Relaxed structures from a DFT study of these cases:
- Ge on Ga's site with added H near the interface of amorphous SiO2 on amorphous InGaZnO4
- Ge on Ga's site near the interface of amorphous SiO2 on amorphous InGaZnO4

They can include metastable forms and reference structures, such as a clean host or a free molecule. Learned potentials proposed many of the starting structures, and made any amorphous part.

A periodic cell (Ga19GeHIn20O150Si35Zn20, charge +2), relaxed in HSE06:
246
Lattice="11 0 0 0 11 0 0 0 26.3236" pbc="T T T"
O 6.877 4.561 0.001
Si 9.322 10.095 0.096
O 4.734 10.308 0.064
O 7.631 9.978 0.198
O 6.723 1.907 0.431
O 9.779 0.553 0.46
Zn 8.862 2.157 0.526
O 1.556 7.49 0.519
O 4.654 3.763 0.577
Zn 0.432 5.812 0.565
Ga 6.269 0.164 0.704
O 2.136 2.508 0.715
O 2.099 10.431 0.815
In 5.39 5.812 0.893
O 9.526 6.048 0.987
O 6.631 7.478 1.117
O 10.008 9.047 1.16
In 8.607 7.616 1.829
Zn 3.005 3.876 1.932
Ga 0.912 8.745 1.874
O 9.101 3.215 2.14
In 1.861 1.012 2.168
O 1.054 4.749 2.204
O 6.018 10.82 2.48
Zn 4.564 9.419 2.649
O 4.307 5.439 2.669
O 2.697 8.481 2.836
Ga 10.703 3.623 2.869
O 10.985 7.506 3.097
O 0.707 10.275 3.125
O 6.014 2.866 3.227
Zn 7.86 2.471 3.342
O 3.47 10.957 3.344
O 0.493 2.053 3.399
O 3.146 2.553 3.41
O 8.161 8.575 3.623
Zn 3.647 7.014 3.731
Ga 5.526 4.535 3.782
Zn 7.4 10.329 3.805
O 6.996 5.628 3.912
Zn 0.812 5.923 3.867
In 4.996 1.234 3.973
Ga 2.209 9.855 4.137
O 8.527 0.876 4.221
O 5.117 8.269 4.236
O 10.333 4.534 4.517
In 10.595 0.623 4.642
Zn 6.834 7.438 4.737
In 9.949 8.171 4.757
O 2.399 6.172 4.975
Ga 2.469 2.204 5.095
In 8.393 4.966 5.341
O 6.184 10.966 5.27
O 1.675 0.561 5.403
O 4.733 4.608 5.452
O 7.265 3.226 5.701
O 2.572 9.043 5.71
O 10.406 9.868 5.738
O 8.571 6.979 5.821
O 4.174 1.881 5.861
Zn 5.064 9.394 5.903
O 0.195 7.054 6.137
O 1.79 3.553 6.221
In 7.846 1.24 6.339
O 10.019 1.834 6.336
Zn 10.787 3.625 6.324
Ga 3.096 4.938 6.262
Ga 1.923 7.526 6.513
Ga 5.621 3.55 6.719
O 6.174 8.006 6.909
In 1.914 10.487 7.234
O 9.361 4.821 7.338
O 3.163 6.418 7.429
Ga 4.428 0.99 7.549
Ga 10.009 6.632 7.497
O 4.234 10.162 7.529
O 6.032 1.875 7.62
Zn 9.938 9.866 7.607
O 8.031 10.525 7.605
O 6.394 4.958 7.789
Ga 7.52 8.771 7.845
O 3.872 3.875 7.852
Zn 5.208 6.634 7.936
O 2.698 1.225 8.192
O 1.656 8.604 8.213
O 9.198 8.111 8.271
Zn 10.266 1.646 8.359
Ga 2.306 2.981 8.434
O 8.401 2.29 8.473
O 0.249 10.961 8.457
Ga 7.88 4.099 8.595
O 0.481 3.237 8.733
O 0.401 6.133 8.76
Ga 6.738 1.553 9.381
In 2.311 6.963 9.435
O 4.423 7.631 9.511
In 4.595 9.64 9.64
O 5.01 0.676 9.713
Zn 4.767 4.059 9.709
Ga 10.782 4.684 9.667
O 6.914 8.928 9.719
O 6.57 3.367 9.975
O 8.9 4.952 9.981
Zn 0.912 9.627 9.998
H 6.781 8.005 10.085
O 3.079 3.013 10.215
O 3.601 5.548 10.566
O 6.551 6.486 10.716
O 2.804 10.128 10.744
O 7.605 0.75 10.786
O 10.341 10.385 10.899
In 3.156 1.125 10.996
In 8.377 9.864 11
O 1.418 7.965 11.117
O 0.577 4.946 11.312
Ge 8.028 5.794 11.33
Ga 4.828 6.719 11.401
O 9.79 2.485 11.465
Zn 2.426 4.272 11.529
O 9.081 7.097 11.787
Ga 10.648 0.906 11.945
In 7.779 2.572 11.874
O 1.328 1.623 12.031
O 4.746 8.482 12.082
O 5.788 2.507 12.447
In 0.256 6.849 12.444
Zn 10.675 3.787 12.638
O 7.66 4.612 12.556
In 2.729 8.934 12.772
O 7.628 9.445 12.855
O 3.661 1.079 13.043
O 4.621 5.669 13.097
O 2.264 6.843 13.411
O 9.926 0.009 13.456
O 2.503 4.155 13.459
Si 5.15 1.48 13.574
Zn 8.575 7.886 13.608
Ga 5.779 9.156 13.552
O 5.989 0.092 13.673
O 10.334 5.433 13.683
O 10.467 8.368 13.701
O 1.39 10.155 13.76
Si 3.172 5.593 13.93
Zn 7.932 0.141 14.03
In 1.989 2.029 14.045
O 8.265 2.081 14.044
In 5.941 4.145 13.967
O 10.909 2.62 14.151
Si 10.87 9.859 14.179
O 6.685 7.727 14.415
O 4.112 9.204 14.532
O 5.078 2.461 14.824
Si 9.527 2.524 15.001
Si 9.829 5.425 15.221
O 8.707 6.617 15.38
O 6.448 5.251 15.518
O 3.488 5.596 15.504
O 9.163 4 15.56
Si 7.058 6.694 15.629
O 10.393 9.985 15.735
O 2.136 1.973 16.006
Si 4.101 9.667 16.108
O 9.784 1.517 16.227
O 0.089 5.701 16.158
O 5.424 10.579 16.276
O 7.927 10.791 16.398
O 2.788 10.483 16.529
Si 9.544 10.988 16.677
O 4.42 3.71 17.094
Si 3.63 5.094 17.053
O 6.714 7.346 17.053
O 4.299 8.426 17.099
Si 2.497 0.96 17.178
Si 6.543 0.174 17.251
O 6.332 1.764 17.423
O 2.128 4.961 17.646
Si 0.613 5.521 17.667
Si 5.327 7.468 17.893
O 3.81 1.386 18.04
Si 4.981 2.5 17.981
O 4.511 6.088 17.977
O 1.278 0.864 18.227
O 9.913 10.748 18.21
O 0.584 7.006 18.305
O 10.619 4.544 18.487
O 6.544 10.486 18.706
Si 10.929 0.694 19.071
O 10.106 2.068 19.268
O 5.807 8.054 19.327
O 5.37 3.071 19.446
O 2.621 8.11 19.604
Si 1.18 7.387 19.744
Si 10.357 3.575 19.756
Si 5.919 9.584 19.894
O 4.388 9.946 20.287
O 3.133 3.992 20.445
O 0.269 0.033 20.488
O 0.2 8.4 20.527
O 1.375 6.025 20.575
O 0.664 3.519 20.687
Si 4.712 3.84 20.689
O 9.117 4.106 20.672
O 5.268 5.353 20.878
Si 3.361 8.838 20.852
Si 1.79 4.568 21.099
O 6.756 9.779 21.248
Si 0.642 9.73 21.351
O 4.072 7.672 21.74
O 2.223 9.616 21.693
O 4.966 3.008 22.047
Si 5.021 6.41 22.074
Si 8.827 3.977 22.256
O 6.483 6.965 22.433
O 7.546 3.05 22.532
O 1.931 4.707 22.695
O 10.874 9.804 22.748
O 8.912 8.049 22.845
Si 6.79 10.377 22.768
O 6.106 0.837 22.869
Si 6.126 2.432 22.999
O 10.165 3.44 22.982
O 8.553 5.421 22.996
O 8.371 10.617 23.074
Si 7.869 6.887 23.207
O 4.372 5.579 23.337
Si 9.459 9.48 23.402
O 6.127 9.392 23.843
Si 2.928 5.06 23.894
O 5.795 2.875 24.53
Si 10.567 3.46 24.548
O 2.361 6.337 24.735
O 0.727 2.37 24.812
O 2.972 3.7 24.797
O 7.595 6.921 24.82
O 9.688 9.437 24.994
O 2.967 0.922 25.128
O 2.821 9.088 25.075
O 10.885 4.942 25.168
O 9.126 3.192 25.287
Si 2.233 2.374 25.415
In 8.701 5.274 25.62
In 6.199 8.446 25.604
Si 2.748 7.577 25.698
Si 3.139 10.477 25.887
Si 5.956 3.22 26.093
O 4.304 7.293 26.177

A periodic cell (Ga19GeHIn20O150Si35Zn20, charge +2), relaxed in HSE06:
246
Lattice="11 0 0 0 11 0 0 0 26.3236" pbc="T T T"
O 4.749 10.323 0.039
Si 9.321 10.094 0.098
O 7.629 9.985 0.191
O 9.779 0.554 0.446
O 6.734 1.922 0.417
Zn 8.878 2.164 0.524
O 1.56 7.505 0.517
O 4.664 3.771 0.584
Zn 0.438 5.825 0.575
Ga 6.277 0.181 0.691
O 2.169 2.512 0.733
O 2.123 10.442 0.815
In 5.394 5.822 0.891
O 9.529 6.061 0.989
O 6.63 7.491 1.123
O 10.004 9.053 1.172
In 8.603 7.616 1.843
Ga 0.929 8.748 1.881
Zn 3.027 3.882 1.956
O 9.119 3.236 2.128
In 1.895 1.014 2.18
O 1.077 4.753 2.199
O 6.032 10.83 2.464
O 4.336 5.439 2.677
Zn 4.597 9.419 2.662
O 2.729 8.483 2.831
Ga 10.727 3.623 2.861
O 0.019 7.507 3.098
O 0.745 10.277 3.125
O 6.044 2.871 3.227
Zn 7.889 2.464 3.319
O 0.5 2.043 3.367
O 3.496 10.966 3.351
O 3.177 2.568 3.458
O 8.184 8.558 3.648
Zn 3.688 7.022 3.736
Ga 5.563 4.543 3.787
Zn 7.417 10.307 3.767
O 7.028 5.637 3.936
Zn 0.846 5.922 3.865
In 5.021 1.244 3.977
Ga 2.242 9.847 4.136
O 8.565 0.851 4.167
O 5.152 8.273 4.237
O 10.371 4.533 4.513
In 10.637 0.621 4.632
Zn 6.863 7.437 4.814
In 9.982 8.159 4.764
O 2.436 6.167 4.966
Ga 2.55 2.211 5.159
O 6.205 10.957 5.234
In 8.425 4.948 5.35
O 1.722 0.586 5.425
O 4.779 4.604 5.461
O 7.306 3.199 5.695
O 2.639 9.041 5.704
O 10.523 9.853 5.712
O 8.633 6.951 5.835
O 4.262 1.899 5.921
Zn 5.08 9.391 5.916
O 0.229 7.032 6.146
In 7.841 1.187 6.243
O 10.019 1.872 6.292
O 1.845 3.563 6.271
Zn 10.834 3.66 6.317
Ga 3.154 4.959 6.27
Ga 1.953 7.526 6.494
Ga 5.664 3.528 6.724
O 6.235 8.011 6.884
In 2.011 10.489 7.24
O 9.395 4.807 7.351
O 3.194 6.428 7.422
Ga 10.013 6.641 7.503
O 4.276 10.184 7.545
O 8.152 10.54 7.472
Ga 4.507 1.01 7.65
O 6.168 1.853 7.641
Zn 10.006 9.83 7.572
O 6.463 4.935 7.782
O 3.944 3.876 7.876
Ga 7.517 8.842 7.904
Zn 5.323 6.657 7.994
O 2.737 1.251 8.223
Zn 10.36 1.627 8.226
O 1.657 8.605 8.181
O 9.211 8.13 8.273
Ga 2.346 3.017 8.433
O 0.312 10.955 8.435
Ga 7.939 4.101 8.622
O 8.57 2.313 8.72
O 0.52 3.247 8.756
O 0.401 6.145 8.797
Ga 6.793 1.556 9.434
In 2.332 6.982 9.398
O 4.421 7.641 9.496
O 6.831 9.181 9.593
O 5.013 0.749 9.683
Zn 4.824 4.096 9.723
Ga 10.816 4.686 9.713
In 4.748 9.644 9.671
Zn 0.886 9.615 9.934
O 6.605 3.365 10.002
O 8.934 4.939 10.027
O 3.091 3.038 10.236
H 9.397 2.271 10.314
O 3.61 5.58 10.526
O 6.479 6.243 10.651
O 2.852 10.107 10.729
O 10.232 10.281 10.821
O 7.566 0.778 10.917
In 3.142 1.122 10.913
In 8.238 9.791 10.931
O 1.394 8.006 11.077
O 9.711 2.385 11.242
Ge 7.984 5.757 11.334
Ga 4.858 6.776 11.308
O 0.599 4.961 11.357
Zn 2.52 4.34 11.515
Ga 10.565 0.798 11.815
O 8.995 7.098 11.796
O 1.256 1.432 11.954
In 7.675 2.631 11.952
O 4.765 8.506 12.058
In 0.179 6.918 12.349
O 5.649 2.556 12.437
O 7.63 4.623 12.626
In 2.727 8.974 12.689
O 7.587 9.447 12.863
O 3.605 1.008 13.001
Zn 0.366 4.023 13.089
O 4.534 5.735 13.094
O 9.89 0.015 13.402
O 2.344 4.345 13.439
O 2.197 7.004 13.426
Ga 5.743 9.177 13.546
O 5.934 0.12 13.649
Si 5.062 1.492 13.562
Zn 8.507 7.875 13.601
O 10.37 5.548 13.725
O 10.416 8.386 13.669
O 1.33 10.195 13.82
Zn 7.876 0.143 13.933
Si 3.089 5.737 13.923
In 1.775 1.35 14.027
O 8.219 2.07 13.993
O 10.86 2.499 14.031
In 5.78 4.188 13.971
Si 10.774 9.86 14.17
O 6.614 7.741 14.432
O 4.056 9.248 14.503
O 5.011 2.454 14.825
Si 9.492 2.52 14.921
Si 9.79 5.476 15.227
O 8.642 6.633 15.372
O 9.184 4.005 15.471
O 6.398 5.25 15.515
O 3.416 5.689 15.501
Si 6.992 6.699 15.631
O 10.296 9.998 15.714
O 2.055 1.896 15.905
Si 4.055 9.673 16.091
O 9.737 1.531 16.166
O 0.013 5.743 16.209
O 5.362 10.602 16.269
O 7.86 10.823 16.407
O 2.733 10.472 16.53
Si 9.469 0.02 16.664
O 4.357 3.755 17.043
Si 3.567 5.141 17.035
Si 2.439 0.965 17.149
O 6.671 7.336 17.066
O 4.265 8.426 17.066
Si 6.477 0.21 17.243
O 6.269 1.801 17.393
O 2.074 4.973 17.641
Si 0.564 5.543 17.701
Si 4.92 2.549 17.935
Si 5.281 7.482 17.894
O 3.744 1.437 17.987
O 4.449 6.111 17.985
O 1.226 0.899 18.203
O 9.868 10.782 18.187
O 0.554 7.024 18.341
O 10.576 4.559 18.515
O 6.477 10.534 18.704
Si 10.888 0.711 19.062
O 10.066 2.081 19.28
O 5.758 8.091 19.317
O 5.315 3.114 19.401
O 2.596 8.123 19.631
Si 10.326 3.584 19.779
Si 1.158 7.395 19.778
Si 5.877 9.617 19.893
O 4.35 9.976 20.304
O 0.247 0.03 20.464
O 3.104 3.99 20.461
O 1.356 6.028 20.597
O 0.175 8.402 20.562
O 0.64 3.521 20.698
Si 4.689 3.862 20.673
O 9.092 4.118 20.699
O 5.229 5.381 20.858
Si 3.337 8.859 20.875
Si 1.765 4.567 21.119
O 6.732 9.799 21.238
Si 0.617 9.748 21.36
O 2.195 9.637 21.711
O 4.063 7.699 21.757
O 4.985 3.024 22.018
Si 5.005 6.424 22.071
Si 8.822 3.982 22.286
O 6.478 6.957 22.423
O 7.551 3.043 22.561
O 1.911 4.703 22.714
O 8.9 8.057 22.84
O 10.842 9.845 22.75
Si 6.764 10.382 22.767
O 6.081 0.843 22.87
Si 6.117 2.438 22.998
O 10.171 3.453 22.995
O 8.545 5.427 23.024
O 8.342 10.62 23.085
Si 7.856 6.897 23.213
O 4.359 5.583 23.326
Si 9.437 9.489 23.408
O 6.103 9.384 23.829
Si 2.919 5.071 23.901
O 5.772 2.884 24.524
Si 10.576 3.479 24.561
O 2.359 6.356 24.73
O 0.734 2.39 24.838
O 2.975 3.718 24.811
O 7.583 6.942 24.823
O 9.68 9.428 24.996
O 2.973 0.938 25.124
O 2.826 9.101 25.069
O 10.892 4.963 25.173
O 9.133 3.212 25.295
Si 2.245 2.388 25.43
In 8.704 5.294 25.62
In 6.19 8.465 25.608
Si 2.751 7.592 25.697
Si 3.15 10.49 25.881
Si 5.957 3.232 26.086
O 4.305 7.301 26.175
O 6.876 4.577 26.303
